Relaxed point defects in Ba2MnTeO6 (Fm-3m)

Each is one defect in a periodic cell, named by the atoms that it adds and removes. Nearby atoms may have rearranged, and its site needn't be the most stable one. Unless it was free, the lattice is the bulk crystal's, which may come from another functional.

One O vacancy (Ba16Mn8O47Te8), relaxed in r2SCAN+U:
79
Lattice="8.236 0 8.2254 0 8.236 8.2254 -8.236 0 8.2254" pbc="T T T"
O -0.896 0 2.072
Te -1.019 0 4.113
O 0.933 0 4.113
Mn 3.165 0 4.113
O -0.898 2.042 4.113
Ba 1.108 2.038 6.149
O -4.945 0 6.242
O -0.897 0 6.154
Ba -2.944 2.099 6.21
O 3.165 0 6.289
O -0.913 4.124 6.288
O -6.954 0 8.149
Te -5.023 0 8.211
Mn -0.912 0 8.234
Te 3.213 0 8.24
O 5.146 0 8.195
Mn 7.324 0 8.217
O -5.024 1.942 8.21
O 3.212 1.942 8.241
O -0.913 2.18 8.232
O -2.859 4.118 8.226
Te -0.906 4.118 8.225
O 1.036 4.118 8.225
Mn 3.191 4.118 8.225
O -0.913 6.056 8.219
O -3.091 0 8.256
O 1.282 0 8.302
O -5.07 0 10.161
O 3.291 0 10.209
Ba 5.292 2.099 10.241
O -0.912 4.112 10.163
Ba -2.944 6.137 10.241
Ba -7.128 2.039 10.302
Ba -2.989 2.056 10.285
Ba 1.138 2.07 10.27
Ba 1.108 6.197 10.302
O -0.93 0 10.4
O -5.024 4.136 10.396
O 3.212 4.1 10.396
O -2.887 0 12.338
Te -0.943 0 12.338
O 1.006 0 12.338
Mn 3.063 0 12.338
O -0.929 1.938 12.338
O 3.294 2.13 12.338
O -5.071 2.185 12.338
O 1.281 4.037 12.338
Te -5.023 4.135 12.338
O -3.09 4.09 12.338
Mn -0.912 4.111 12.338
Te 3.213 4.101 12.338
O 5.146 4.146 12.338
Mn 7.324 4.125 12.338
O -6.955 4.199 12.338
O -4.942 6.106 12.338
O 3.165 6.051 12.338
O -0.898 6.194 12.338
O -0.929 0 14.276
O -5.024 4.136 14.28
O 3.212 4.1 14.28
Ba -2.989 2.057 14.391
Ba 1.138 2.07 14.406
Ba -2.944 6.137 14.435
Ba -7.098 6.166 14.406
Ba 1.108 6.198 14.374
Ba 5.247 6.179 14.391
O -0.913 4.112 14.513
O -0.913 2.18 16.444
O -5.024 6.294 16.436
O -2.859 4.118 16.451
Te -0.906 4.118 16.451
O 1.036 4.118 16.451
Mn 3.191 4.118 16.451
O -0.913 6.056 16.458
O 3.212 6.294 16.466
O -0.912 4.124 18.388
Ba -2.989 6.18 18.51
Ba 1.138 6.166 18.496
O -0.929 6.298 20.564
